Relaxed structures from a DFT study of an adlayer of CH3C on Cu(111)

They can include metastable forms and reference structures, such as a clean host or a free molecule. Learned potentials proposed many of the starting structures, and made any amorphous part.

A slab (C8Cu64H12), relaxed in rev-vdW-DF2 with the first 32 atoms held:
84
Lattice="10.2041 0 0 -5.102 8.837 0 0 0 22.5" pbc="T T F"
Cu 1.276 0.736 6
Cu 3.826 0.736 6
Cu 6.378 0.736 6
Cu 8.929 0.736 6
Cu 0 2.946 6
Cu 2.551 2.946 6
Cu 5.102 2.946 6
Cu 7.653 2.946 6
Cu -1.276 5.155 6
Cu 1.275 5.155 6
Cu 3.826 5.155 6
Cu 6.378 5.155 6
Cu -2.551 7.364 6
Cu 0 7.364 6
Cu 2.551 7.364 6
Cu 5.102 7.364 6
Cu 0 0 8.083
Cu 2.551 0 8.083
Cu 5.102 0 8.083
Cu 7.653 0 8.083
Cu -1.276 2.209 8.083
Cu 1.275 2.209 8.083
Cu 3.826 2.209 8.083
Cu 6.378 2.209 8.083
Cu -2.551 4.418 8.083
Cu 0 4.418 8.083
Cu 2.551 4.418 8.083
Cu 5.102 4.418 8.083
Cu -3.827 6.628 8.083
Cu -1.276 6.628 8.083
Cu 1.276 6.628 8.083
Cu 3.826 6.628 8.083
Cu -1.294 3.689 10.139
Cu 1.261 3.69 10.143
Cu 3.817 3.687 10.145
Cu 6.354 3.683 10.145
Cu -0.017 5.906 10.148
Cu 5.088 5.909 10.137
Cu -3.84 8.117 10.142
Cu 3.812 8.119 10.134
Cu -0.02 1.492 10.18
Cu 2.551 1.478 10.162
Cu 5.089 1.461 10.197
Cu 7.62 1.476 10.159
Cu -2.552 5.909 10.178
Cu 2.515 5.911 10.167
Cu -1.293 8.128 10.168
Cu 1.258 8.129 10.176
Cu 8.938 0.767 12.249
Cu 2.516 2.984 12.207
Cu 7.63 2.985 12.197
Cu 3.811 5.171 12.196
Cu 6.335 5.167 12.196
Cu -0.032 7.357 12.209
Cu 5.076 7.355 12.205
Cu 1.216 0.763 12.262
Cu -0.034 2.936 12.277
Cu 5.073 3.012 12.267
Cu -1.325 5.175 12.294
Cu 1.28 5.191 12.288
Cu -2.592 7.332 12.278
Cu 2.535 7.337 12.265
Cu 3.785 0.754 12.443
Cu 6.368 0.751 12.442
C -0.003 4.424 13.484
C -2.68 8.788 13.525
C 2.647 8.794 13.516
C 5.079 1.611 13.587
C 0.004 4.413 14.979
C -2.829 8.735 15.007
C 2.801 8.71 14.996
C 5.086 1.768 15.062
H -3.73 8.167 15.293
H 3.713 8.151 15.268
H 2.184 0.907 15.448
H 4.196 2.32 15.413
H 5.975 2.329 15.398
H 0.171 3.396 15.376
H -0.958 4.771 15.384
H 0.798 5.064 15.385
H 7.979 0.874 15.456
H -1.965 8.238 15.486
H 1.946 8.191 15.466
H 5.098 0.79 15.579

A slab (C8Cu64H12), relaxed in rev-vdW-DF2 with the first 32 atoms held:
84
Lattice="10.2041 0 0 -5.102 8.837 0 0 0 22.5" pbc="T T F"
Cu 1.276 0.736 6
Cu 3.826 0.736 6
Cu 6.378 0.736 6
Cu 8.929 0.736 6
Cu 0 2.946 6
Cu 2.551 2.946 6
Cu 5.102 2.946 6
Cu 7.653 2.946 6
Cu -1.276 5.155 6
Cu 1.275 5.155 6
Cu 3.826 5.155 6
Cu 6.378 5.155 6
Cu -2.551 7.364 6
Cu 0 7.364 6
Cu 2.551 7.364 6
Cu 5.102 7.364 6
Cu 0 0 8.083
Cu 2.551 0 8.083
Cu 5.102 0 8.083
Cu 7.653 0 8.083
Cu -1.276 2.209 8.083
Cu 1.275 2.209 8.083
Cu 3.826 2.209 8.083
Cu 6.378 2.209 8.083
Cu -2.551 4.418 8.083
Cu 0 4.418 8.083
Cu 2.551 4.418 8.083
Cu 5.102 4.418 8.083
Cu -3.827 6.628 8.083
Cu -1.276 6.628 8.083
Cu 1.276 6.628 8.083
Cu 3.826 6.628 8.083
Cu 2.534 1.483 10.143
Cu 7.636 1.483 10.143
Cu -1.292 3.691 10.143
Cu 1.26 3.691 10.144
Cu 3.81 3.691 10.142
Cu 6.362 3.691 10.143
Cu -0.017 5.901 10.142
Cu 5.085 5.901 10.142
Cu -3.843 8.11 10.143
Cu -1.292 8.109 10.143
Cu 1.259 8.11 10.142
Cu 3.811 8.109 10.144
Cu -0.019 1.483 10.192
Cu 5.083 1.483 10.193
Cu -2.57 5.902 10.193
Cu 2.532 5.902 10.193
Cu 2.522 2.963 12.225
Cu 7.623 2.963 12.225
Cu -0.029 7.38 12.223
Cu 5.072 7.38 12.224
Cu 1.227 0.761 12.274
Cu 3.819 0.77 12.283
Cu 6.33 0.761 12.274
Cu 8.921 0.77 12.283
Cu -0.029 2.935 12.283
Cu 5.073 2.935 12.283
Cu -1.323 5.18 12.274
Cu 1.267 5.189 12.283
Cu 3.779 5.179 12.274
Cu 6.369 5.189 12.283
Cu -2.58 7.354 12.284
Cu 2.522 7.354 12.284
C 2.525 0.015 13.479
C 7.628 0.015 13.479
C -0.026 4.433 13.479
C 5.077 4.432 13.479
C 2.535 0.013 14.975
C 7.638 0.013 14.975
C -0.016 4.428 14.975
C 5.086 4.429 14.974
H 2.178 0.977 15.379
H 7.248 0.964 15.379
H 4.623 3.512 15.38
H -0.565 3.561 15.38
H 1.013 4.385 15.371
H 6.115 4.485 15.371
H -0.488 5.34 15.381
H 4.527 5.291 15.38
H 1.914 8.035 15.383
H -3.218 8.057 15.382
H -1.551 8.681 15.371
H 3.558 8.718 15.371

A slab (C8Cu64H12), relaxed in rev-vdW-DF2 with the first 32 atoms held:
84
Lattice="10.2041 0 0 -5.102 8.837 0 0 0 22.5" pbc="T T F"
Cu 1.276 0.736 6
Cu 3.826 0.736 6
Cu 6.378 0.736 6
Cu 8.929 0.736 6
Cu 0 2.946 6
Cu 2.551 2.946 6
Cu 5.102 2.946 6
Cu 7.653 2.946 6
Cu -1.276 5.155 6
Cu 1.275 5.155 6
Cu 3.826 5.155 6
Cu 6.378 5.155 6
Cu -2.551 7.364 6
Cu 0 7.364 6
Cu 2.551 7.364 6
Cu 5.102 7.364 6
Cu 0 0 8.083
Cu 2.551 0 8.083
Cu 5.102 0 8.083
Cu 7.653 0 8.083
Cu -1.276 2.209 8.083
Cu 1.275 2.209 8.083
Cu 3.826 2.209 8.083
Cu 6.378 2.209 8.083
Cu -2.551 4.418 8.083
Cu 0 4.418 8.083
Cu 2.551 4.418 8.083
Cu 5.102 4.418 8.083
Cu -3.827 6.628 8.083
Cu -1.276 6.628 8.083
Cu 1.276 6.628 8.083
Cu 3.826 6.628 8.083
Cu -1.308 3.691 10.136
Cu 1.271 3.685 10.134
Cu -0.024 5.915 10.136
Cu 5.083 5.898 10.143
Cu -3.841 8.114 10.143
Cu 3.808 8.111 10.136
Cu -0.019 1.478 10.161
Cu 2.556 1.475 10.165
Cu 7.611 1.477 10.161
Cu 3.827 3.677 10.165
Cu 6.335 3.677 10.162
Cu -2.583 5.91 10.166
Cu 2.536 5.906 10.161
Cu -1.292 8.14 10.162
Cu 1.251 8.135 10.161
Cu 5.081 1.485 10.257
Cu 8.943 0.787 12.247
Cu -0.028 2.99 12.205
Cu 2.485 2.984 12.199
Cu 7.66 2.983 12.2
Cu -1.292 5.164 12.2
Cu 1.223 5.157 12.205
Cu -0.029 7.339 12.2
Cu 2.514 7.327 12.248
Cu 5.075 7.38 12.19
Cu 1.206 0.783 12.254
Cu 3.751 5.192 12.253
Cu 6.386 5.185 12.265
Cu -2.573 7.342 12.264
Cu 3.779 0.749 12.445
Cu 6.387 0.731 12.437
Cu 5.067 2.981 12.445
C 5.058 4.573 13.517
C -2.706 8.797 13.517
C 2.671 8.768 13.504
C 5.099 1.475 13.652
C 5.051 4.77 14.994
C -2.878 8.702 14.994
C 2.846 8.669 14.982
C 5.094 1.478 15.13
H 5.01 5.843 15.247
H 3.78 8.137 15.23
H -3.823 8.192 15.247
H 5.098 0.45 15.535
H 8.007 0.828 15.457
H 2.191 0.863 15.467
H 4.204 1.989 15.538
H 5.984 1.992 15.535
H 4.175 4.291 15.466
H 5.959 4.358 15.469
H -2.062 8.129 15.469
H 2.02 8.113 15.458

A slab (C10Cu64H15), relaxed in rev-vdW-DF2 with the first 32 atoms held:
89
Lattice="10.2041 0 0 -5.102 8.837 0 0 0 22.5" pbc="T T F"
Cu 1.276 0.736 6
Cu 3.826 0.736 6
Cu 6.378 0.736 6
Cu 8.929 0.736 6
Cu 0 2.946 6
Cu 2.551 2.946 6
Cu 5.102 2.946 6
Cu 7.653 2.946 6
Cu -1.276 5.155 6
Cu 1.275 5.155 6
Cu 3.826 5.155 6
Cu 6.378 5.155 6
Cu -2.551 7.364 6
Cu 0 7.364 6
Cu 2.551 7.364 6
Cu 5.102 7.364 6
Cu 0 0 8.083
Cu 2.551 0 8.083
Cu 5.102 0 8.083
Cu 7.653 0 8.083
Cu -1.276 2.209 8.083
Cu 1.275 2.209 8.083
Cu 3.826 2.209 8.083
Cu 6.378 2.209 8.083
Cu -2.551 4.418 8.083
Cu 0 4.418 8.083
Cu 2.551 4.418 8.083
Cu 5.102 4.418 8.083
Cu -3.827 6.628 8.083
Cu -1.276 6.628 8.083
Cu 1.276 6.628 8.083
Cu 3.826 6.628 8.083
Cu -1.295 3.689 10.135
Cu 1.267 3.687 10.139
Cu -0.016 5.905 10.135
Cu 5.09 5.897 10.131
Cu -3.837 8.108 10.131
Cu 3.812 8.109 10.129
Cu -0.019 1.488 10.168
Cu 2.555 1.474 10.162
Cu 7.616 1.476 10.161
Cu 3.828 3.678 10.162
Cu 6.343 3.676 10.161
Cu -2.562 5.898 10.185
Cu 2.528 5.9 10.168
Cu -1.287 8.133 10.162
Cu 1.254 8.131 10.161
Cu 5.087 1.482 10.259
Cu 1.21 0.767 12.239
Cu 8.94 0.768 12.238
Cu 2.504 2.973 12.199
Cu 7.65 2.975 12.201
Cu 3.767 5.197 12.239
Cu 2.529 7.339 12.237
Cu -0.027 7.352 12.201
Cu 5.083 7.375 12.187
Cu -0.029 2.935 12.28
Cu -1.315 5.177 12.278
Cu 1.269 5.186 12.28
Cu 6.382 5.186 12.261
Cu -2.576 7.345 12.261
Cu 6.377 0.737 12.433
Cu 3.783 0.745 12.454
Cu 5.073 2.979 12.454
C -0.011 4.425 13.48
C 5.059 4.579 13.514
C -2.712 8.794 13.514
C 2.658 8.775 13.498
C 5.096 1.476 13.661
C -0.004 4.421 14.977
C 5.044 4.779 14.992
C -2.895 8.71 14.992
C 2.848 8.664 14.974
C 5.098 1.475 15.139
H 5.02 5.853 15.246
H 3.78 8.124 15.213
H -3.837 8.195 15.245
H -0.074 3.395 15.38
H 0.918 4.877 15.379
H -0.858 4.993 15.381
H 5.1 0.447 15.543
H 8.017 0.818 15.456
H 2.166 0.874 15.458
H 5.99 1.987 15.543
H 4.158 4.314 15.46
H 5.94 4.35 15.476
H -2.076 8.15 15.479
H 2.021 8.111 15.455
H 4.21 1.988 15.551

A slab (C10Cu64H15), relaxed in rev-vdW-DF2 with the first 32 atoms held:
89
Lattice="10.2041 0 0 -5.102 8.837 0 0 0 22.5" pbc="T T F"
Cu 1.276 0.736 6
Cu 3.826 0.736 6
Cu 6.378 0.736 6
Cu 8.929 0.736 6
Cu 0 2.946 6
Cu 2.551 2.946 6
Cu 5.102 2.946 6
Cu 7.653 2.946 6
Cu -1.276 5.155 6
Cu 1.275 5.155 6
Cu 3.826 5.155 6
Cu 6.378 5.155 6
Cu -2.551 7.364 6
Cu 0 7.364 6
Cu 2.551 7.364 6
Cu 5.102 7.364 6
Cu 0 0 8.083
Cu 2.551 0 8.083
Cu 5.102 0 8.083
Cu 7.653 0 8.083
Cu -1.276 2.209 8.083
Cu 1.275 2.209 8.083
Cu 3.826 2.209 8.083
Cu 6.378 2.209 8.083
Cu -2.551 4.418 8.083
Cu 0 4.418 8.083
Cu 2.551 4.418 8.083
Cu 5.102 4.418 8.083
Cu -3.827 6.628 8.083
Cu -1.276 6.628 8.083
Cu 1.276 6.628 8.083
Cu 3.826 6.628 8.083
Cu -1.291 3.684 10.135
Cu 3.818 3.697 10.142
Cu 6.36 3.679 10.141
Cu 5.083 5.898 10.132
Cu -3.843 8.11 10.137
Cu -0.014 1.484 10.169
Cu 2.555 1.478 10.153
Cu 5.092 1.455 10.186
Cu 7.624 1.471 10.15
Cu 1.265 3.704 10.159
Cu -2.549 5.907 10.164
Cu 0.002 5.895 10.17
Cu 2.511 5.916 10.184
Cu -1.286 8.123 10.164
Cu 1.278 8.118 10.219
Cu 3.8 8.102 10.15
Cu 8.936 0.764 12.224
Cu 2.519 2.95 12.186
Cu 5.074 3.004 12.242
Cu 7.626 2.975 12.193
Cu 3.839 5.149 12.225
Cu 6.343 5.157 12.184
Cu -0.053 7.358 12.2
Cu 5.096 7.362 12.186
Cu 1.213 0.753 12.253
Cu -0.035 2.92 12.258
Cu -1.349 5.166 12.272
Cu -2.593 7.32 12.271
Cu 3.779 0.736 12.448
Cu 6.35 0.773 12.449
Cu 2.54 7.38 12.449
Cu 1.241 5.153 12.451
C -0.133 4.353 13.528
C -2.692 8.771 13.52
C 7.745 0.104 13.578
C 5.055 1.628 13.583
C 2.656 5.829 13.575
C 7.942 0.2 15.048
C -0.265 4.278 15.011
C 2.833 5.694 15.043
C -2.86 8.712 15.001
C 5.026 1.824 15.055
H -1.224 3.813 15.3
H 2.848 4.632 15.346
H -3.76 8.137 15.276
H 2.14 0.882 15.443
H 7.969 1.253 15.379
H 4.106 2.348 15.37
H 5.882 2.429 15.4
H 3.784 6.143 15.379
H 3.791 8.572 15.362
H 0.544 3.681 15.469
H -0.239 5.282 15.473
H -1.998 8.22 15.487
H 5.058 0.861 15.599
H 2.015 6.184 15.606
H 2.027 8.538 15.608

A slab (C10Cu64H15), relaxed in rev-vdW-DF2 with the first 32 atoms held:
89
Lattice="10.2041 0 0 -5.102 8.837 0 0 0 22.5" pbc="T T F"
Cu 1.276 0.736 6
Cu 3.826 0.736 6
Cu 6.378 0.736 6
Cu 8.929 0.736 6
Cu 0 2.946 6
Cu 2.551 2.946 6
Cu 5.102 2.946 6
Cu 7.653 2.946 6
Cu -1.276 5.155 6
Cu 1.275 5.155 6
Cu 3.826 5.155 6
Cu 6.378 5.155 6
Cu -2.551 7.364 6
Cu 0 7.364 6
Cu 2.551 7.364 6
Cu 5.102 7.364 6
Cu 0 0 8.083
Cu 2.551 0 8.083
Cu 5.102 0 8.083
Cu 7.653 0 8.083
Cu -1.276 2.209 8.083
Cu 1.275 2.209 8.083
Cu 3.826 2.209 8.083
Cu 6.378 2.209 8.083
Cu -2.551 4.418 8.083
Cu 0 4.418 8.083
Cu 2.551 4.418 8.083
Cu 5.102 4.418 8.083
Cu -3.827 6.628 8.083
Cu -1.276 6.628 8.083
Cu 1.276 6.628 8.083
Cu 3.826 6.628 8.083
Cu -0.028 1.49 10.147
Cu 2.542 1.486 10.13
Cu -1.291 3.689 10.136
Cu -2.564 5.888 10.146
Cu -3.855 8.101 10.131
Cu -1.283 8.112 10.133
Cu 5.105 1.486 10.181
Cu 7.621 1.465 10.159
Cu 1.264 3.71 10.162
Cu 3.821 3.7 10.192
Cu 6.348 3.678 10.151
Cu 0.008 5.894 10.157
Cu 2.528 5.893 10.249
Cu 5.058 5.888 10.154
Cu 1.273 8.11 10.196
Cu 3.785 8.083 10.154
Cu 1.254 0.733 12.184
Cu 3.742 0.713 12.241
Cu 8.954 0.757 12.215
Cu 2.502 2.922 12.19
Cu 7.645 2.962 12.173
Cu -1.345 5.19 12.245
Cu 6.397 5.196 12.204
Cu -2.592 7.388 12.184
Cu -0.073 7.367 12.187
Cu 5.114 7.396 12.193
Cu -0.028 2.906 12.259
Cu 6.343 0.746 12.422
Cu 5.081 2.95 12.413
Cu 1.219 5.148 12.438
Cu 3.828 5.173 12.435
Cu 2.532 7.382 12.439
C -0.165 4.354 13.513
C 7.748 0.101 13.559
C 4.942 1.413 13.562
C 5.229 4.493 13.553
C 2.529 5.88 13.649
C 7.95 0.264 15.023
C 4.774 1.309 15.035
C -0.365 4.263 14.988
C 5.473 4.57 15.017
C 2.497 5.864 15.128
H -1.319 3.761 15.224
H 7.969 1.333 15.301
H 6.405 4.046 15.291
H 5.585 5.618 15.346
H 3.811 8.669 15.346
H 4.727 0.253 15.352
H 3.834 1.788 15.362
H 0.436 3.682 15.478
H 2.474 4.829 15.517
H -0.398 5.26 15.462
H 1.6 6.377 15.521
H 5.603 1.785 15.589
H 4.656 4.119 15.607
H 3.379 6.36 15.567
H 2.048 8.622 15.616

A slab (C10Cu64H15), relaxed in rev-vdW-DF2 with the first 32 atoms held:
89
Lattice="10.2041 0 0 -5.102 8.837 0 0 0 22.5" pbc="T T F"
Cu 1.276 0.736 6
Cu 3.826 0.736 6
Cu 6.378 0.736 6
Cu 8.929 0.736 6
Cu 0 2.946 6
Cu 2.551 2.946 6
Cu 5.102 2.946 6
Cu 7.653 2.946 6
Cu -1.276 5.155 6
Cu 1.275 5.155 6
Cu 3.826 5.155 6
Cu 6.378 5.155 6
Cu -2.551 7.364 6
Cu 0 7.364 6
Cu 2.551 7.364 6
Cu 5.102 7.364 6
Cu 0 0 8.083
Cu 2.551 0 8.083
Cu 5.102 0 8.083
Cu 7.653 0 8.083
Cu -1.276 2.209 8.083
Cu 1.275 2.209 8.083
Cu 3.826 2.209 8.083
Cu 6.378 2.209 8.083
Cu -2.551 4.418 8.083
Cu 0 4.418 8.083
Cu 2.551 4.418 8.083
Cu 5.102 4.418 8.083
Cu -3.827 6.628 8.083
Cu -1.276 6.628 8.083
Cu 1.276 6.628 8.083
Cu 3.826 6.628 8.083
Cu -1.291 3.684 10.136
Cu 3.818 3.697 10.142
Cu 6.36 3.679 10.142
Cu 5.083 5.899 10.132
Cu -3.843 8.11 10.137
Cu -0.014 1.484 10.169
Cu 2.555 1.478 10.153
Cu 5.091 1.455 10.186
Cu 7.624 1.471 10.15
Cu 1.265 3.705 10.159
Cu -2.549 5.906 10.164
Cu 0.002 5.896 10.17
Cu 2.511 5.916 10.184
Cu -1.286 8.123 10.164
Cu 1.278 8.119 10.219
Cu 3.8 8.102 10.15
Cu 8.936 0.765 12.223
Cu 2.519 2.95 12.186
Cu 5.074 3.004 12.243
Cu 7.626 2.975 12.193
Cu 3.839 5.15 12.226
Cu 6.343 5.157 12.184
Cu -0.053 7.358 12.2
Cu 5.096 7.363 12.186
Cu 1.212 0.753 12.253
Cu -0.035 2.92 12.258
Cu -1.349 5.165 12.273
Cu -2.592 7.32 12.271
Cu 3.778 0.736 12.448
Cu 6.348 0.774 12.449
Cu 2.54 7.382 12.449
Cu 1.243 5.154 12.452
C -0.13 4.353 13.529
C -2.693 8.77 13.52
C 7.744 0.107 13.578
C 5.052 1.628 13.583
C 2.658 5.832 13.575
C 7.941 0.205 15.048
C -0.26 4.277 15.012
C 2.835 5.699 15.043
C -2.862 8.711 15
C 5.021 1.823 15.055
H -1.206 3.788 15.302
H 2.87 4.636 15.344
H -3.752 8.12 15.275
H 2.117 0.88 15.44
H 7.962 1.258 15.379
H 4.098 2.341 15.371
H 5.874 2.433 15.401
H 3.777 6.165 15.38
H 3.792 8.582 15.362
H 0.564 3.703 15.471
H -0.26 5.283 15.471
H -1.992 8.237 15.49
H 5.059 0.86 15.599
H 2.008 6.172 15.606
H 2.029 8.538 15.608

A slab (C12Cu64H18), relaxed in rev-vdW-DF2 with the first 32 atoms held:
94
Lattice="10.2041 0 0 -5.102 8.837 0 0 0 22.5" pbc="T T F"
Cu 1.276 0.736 6
Cu 3.826 0.736 6
Cu 6.378 0.736 6
Cu 8.929 0.736 6
Cu 0 2.946 6
Cu 2.551 2.946 6
Cu 5.102 2.946 6
Cu 7.653 2.946 6
Cu -1.276 5.155 6
Cu 1.275 5.155 6
Cu 3.826 5.155 6
Cu 6.378 5.155 6
Cu -2.551 7.364 6
Cu 0 7.364 6
Cu 2.551 7.364 6
Cu 5.102 7.364 6
Cu 0 0 8.083
Cu 2.551 0 8.083
Cu 5.102 0 8.083
Cu 7.653 0 8.083
Cu -1.276 2.209 8.083
Cu 1.275 2.209 8.083
Cu 3.826 2.209 8.083
Cu 6.378 2.209 8.083
Cu -2.551 4.418 8.083
Cu 0 4.418 8.083
Cu 2.551 4.418 8.083
Cu 5.102 4.418 8.083
Cu -3.827 6.628 8.083
Cu -1.276 6.628 8.083
Cu 1.276 6.628 8.083
Cu 3.826 6.628 8.083
Cu -0.016 1.482 10.147
Cu 7.624 1.478 10.146
Cu -1.294 3.705 10.146
Cu 1.264 3.703 10.15
Cu 3.819 3.694 10.13
Cu 6.359 3.693 10.134
Cu 5.089 5.893 10.13
Cu 3.803 8.1 10.149
Cu 5.091 1.449 10.187
Cu 2.554 1.48 10.151
Cu -2.535 5.913 10.187
Cu -0.015 5.884 10.207
Cu 2.507 5.917 10.174
Cu -3.831 8.095 10.151
Cu -1.308 8.119 10.195
Cu 1.274 8.118 10.207
Cu 1.21 0.774 12.21
Cu 8.94 0.772 12.213
Cu -0.024 2.919 12.214
Cu 2.527 2.961 12.174
Cu 5.072 3.005 12.217
Cu 7.626 2.961 12.171
Cu 3.836 5.15 12.207
Cu 6.312 5.151 12.217
Cu -0.024 7.378 12.185
Cu 5.077 7.378 12.174
Cu 3.799 0.758 12.446
Cu 1.255 5.159 12.45
Cu -2.584 7.375 12.446
Cu 2.537 7.383 12.449
Cu 6.363 0.774 12.457
Cu -1.313 5.148 12.457
C 2.385 0.094 13.562
C 7.766 0.104 13.575
C 5.079 1.657 13.576
C -0.031 4.269 13.576
C -2.72 5.817 13.577
C 2.674 5.824 13.567
C 2.169 0.218 15.027
C 7.971 0.209 15.044
C 5.063 1.882 15.045
C -0.017 4.041 15.045
C -2.924 5.716 15.045
C 2.888 5.702 15.032
H 2.108 1.276 15.337
H 2.95 4.644 15.344
H 3.83 6.186 15.343
H -3.878 8.574 15.337
H 8.009 1.264 15.369
H 4.172 2.452 15.362
H 5.949 2.455 15.373
H -0.91 3.479 15.372
H 0.867 3.46 15.361
H 7.233 4.662 15.372
H 6.339 6.197 15.362
H 3.817 8.575 15.36
H 5.063 0.929 15.607
H -0.006 4.993 15.61
H -2.101 6.196 15.608
H 2.07 6.17 15.611
H -2.118 8.587 15.61
H 2.053 8.559 15.61

A slab (C12Cu64H18), relaxed in rev-vdW-DF2 with the first 32 atoms held:
94
Lattice="10.2041 0 0 -5.102 8.837 0 0 0 22.5" pbc="T T F"
Cu 1.276 0.736 6
Cu 3.826 0.736 6
Cu 6.378 0.736 6
Cu 8.929 0.736 6
Cu 0 2.946 6
Cu 2.551 2.946 6
Cu 5.102 2.946 6
Cu 7.653 2.946 6
Cu -1.276 5.155 6
Cu 1.275 5.155 6
Cu 3.826 5.155 6
Cu 6.378 5.155 6
Cu -2.551 7.364 6
Cu 0 7.364 6
Cu 2.551 7.364 6
Cu 5.102 7.364 6
Cu 0 0 8.083
Cu 2.551 0 8.083
Cu 5.102 0 8.083
Cu 7.653 0 8.083
Cu -1.276 2.209 8.083
Cu 1.275 2.209 8.083
Cu 3.826 2.209 8.083
Cu 6.378 2.209 8.083
Cu -2.551 4.418 8.083
Cu 0 4.418 8.083
Cu 2.551 4.418 8.083
Cu 5.102 4.418 8.083
Cu -3.827 6.628 8.083
Cu -1.276 6.628 8.083
Cu 1.276 6.628 8.083
Cu 3.826 6.628 8.083
Cu -0.011 1.486 10.146
Cu 2.557 1.479 10.15
Cu 7.614 1.468 10.143
Cu -1.294 3.687 10.121
Cu 6.344 3.67 10.143
Cu -2.562 5.904 10.146
Cu 0.006 5.898 10.15
Cu 5.063 5.887 10.143
Cu -3.845 8.106 10.121
Cu 3.793 8.089 10.143
Cu 5.082 1.478 10.246
Cu 1.268 3.709 10.15
Cu 3.826 3.698 10.198
Cu 2.531 5.896 10.246
Cu -1.283 8.127 10.15
Cu 1.275 8.117 10.198
Cu 1.202 0.755 12.224
Cu 8.94 0.76 12.18
Cu -0.038 2.913 12.237
Cu 2.494 2.938 12.177
Cu 7.645 2.962 12.165
Cu -1.349 5.174 12.224
Cu 6.389 5.179 12.18
Cu -2.589 7.332 12.237
Cu -0.057 7.356 12.177
Cu 5.094 7.381 12.165
Cu 6.36 0.754 12.428
Cu 5.08 2.957 12.436
Cu 3.809 5.173 12.428
Cu 2.529 7.376 12.436
Cu 3.76 0.726 12.45
Cu 1.209 5.145 12.45
C 7.773 0.103 13.546
C -0.186 4.343 13.501
C 5.222 4.522 13.546
C -2.737 8.761 13.501
C 5.069 1.464 13.652
C 2.518 5.883 13.652
C 8.044 0.25 15.001
C -0.396 4.239 14.975
C 5.494 4.668 15.001
C -2.948 8.658 14.975
C 5.033 1.445 15.132
C 2.483 5.864 15.132
H -1.343 3.72 15.206
H -3.895 8.14 15.206
H 8.111 1.314 15.289
H 6.455 4.202 15.279
H 5.561 5.732 15.289
H 3.904 8.621 15.279
H 5.016 0.408 15.516
H 2.104 0.816 15.455
H 4.13 1.95 15.521
H 0.413 3.672 15.47
H 2.466 4.827 15.516
H -0.447 5.234 15.455
H 1.579 6.368 15.521
H -2.138 8.09 15.47
H 5.909 1.945 15.58
H 4.71 4.206 15.629
H 3.358 6.364 15.579
H 2.159 8.625 15.629

A slab (C12Cu64H18), relaxed in rev-vdW-DF2 with the first 32 atoms held:
94
Lattice="10.2041 0 0 -5.102 8.837 0 0 0 22.5" pbc="T T F"
Cu 1.276 0.736 6
Cu 3.826 0.736 6
Cu 6.378 0.736 6
Cu 8.929 0.736 6
Cu 0 2.946 6
Cu 2.551 2.946 6
Cu 5.102 2.946 6
Cu 7.653 2.946 6
Cu -1.276 5.155 6
Cu 1.275 5.155 6
Cu 3.826 5.155 6
Cu 6.378 5.155 6
Cu -2.551 7.364 6
Cu 0 7.364 6
Cu 2.551 7.364 6
Cu 5.102 7.364 6
Cu 0 0 8.083
Cu 2.551 0 8.083
Cu 5.102 0 8.083
Cu 7.653 0 8.083
Cu -1.276 2.209 8.083
Cu 1.275 2.209 8.083
Cu 3.826 2.209 8.083
Cu 6.378 2.209 8.083
Cu -2.551 4.418 8.083
Cu 0 4.418 8.083
Cu 2.551 4.418 8.083
Cu 5.102 4.418 8.083
Cu -3.827 6.628 8.083
Cu -1.276 6.628 8.083
Cu 1.276 6.628 8.083
Cu 3.826 6.628 8.083
Cu 7.65 1.507 10.149
Cu -0.031 5.878 10.149
Cu 2.53 5.889 10.121
Cu 5.084 5.902 10.122
Cu 1.245 8.119 10.122
Cu 3.819 8.121 10.121
Cu -0.002 1.499 10.197
Cu 2.515 1.494 10.196
Cu 5.084 1.501 10.151
Cu -1.294 3.693 10.238
Cu 1.252 3.671 10.197
Cu 3.812 3.665 10.175
Cu 6.366 3.681 10.178
Cu -2.556 5.902 10.178
Cu -3.819 8.122 10.175
Cu -1.309 8.103 10.151
Cu 3.823 0.739 12.165
Cu 6.364 0.69 12.202
Cu 8.877 0.717 12.187
Cu 1.268 5.211 12.187
Cu 3.787 5.231 12.201
Cu 6.329 5.184 12.166
Cu 0.034 7.401 12.202
Cu 2.526 7.38 12.153
Cu 5.018 7.361 12.202
Cu 1.242 0.73 12.419
Cu 7.608 2.941 12.42
Cu -0.027 2.962 12.437
Cu 2.541 2.979 12.419
Cu 5.071 2.96 12.406
Cu -1.293 5.198 12.419
Cu -2.579 7.386 12.407
C 6.317 2.056 13.546
C 3.83 3.872 13.548
C -1.172 6.758 13.546
C -3.989 8.005 13.548
C 1.26 2.219 13.638
C -1.315 3.707 13.636
C 6.254 1.786 15.007
C 3.891 4.144 15.008
C -0.968 6.947 15.007
C -4.195 7.818 15.008
C 1.333 2.178 15.117
C -1.392 3.752 15.114
H 7.09 1.145 15.338
H 5.32 1.256 15.266
H 4.825 4.673 15.267
H 3.055 4.788 15.336
H -0.001 6.531 15.339
H 6.003 6.744 15.267
H -0.96 8.022 15.264
H 5.04 8.233 15.338
H -2.302 4.282 15.45
H 2.241 1.649 15.459
H 0.468 1.655 15.558
H -1.423 2.742 15.556
H 6.28 2.71 15.612
H 1.363 3.189 15.557
H 3.863 3.221 15.614
H -0.529 4.277 15.556
H -1.762 6.475 15.612
H -3.403 8.294 15.614
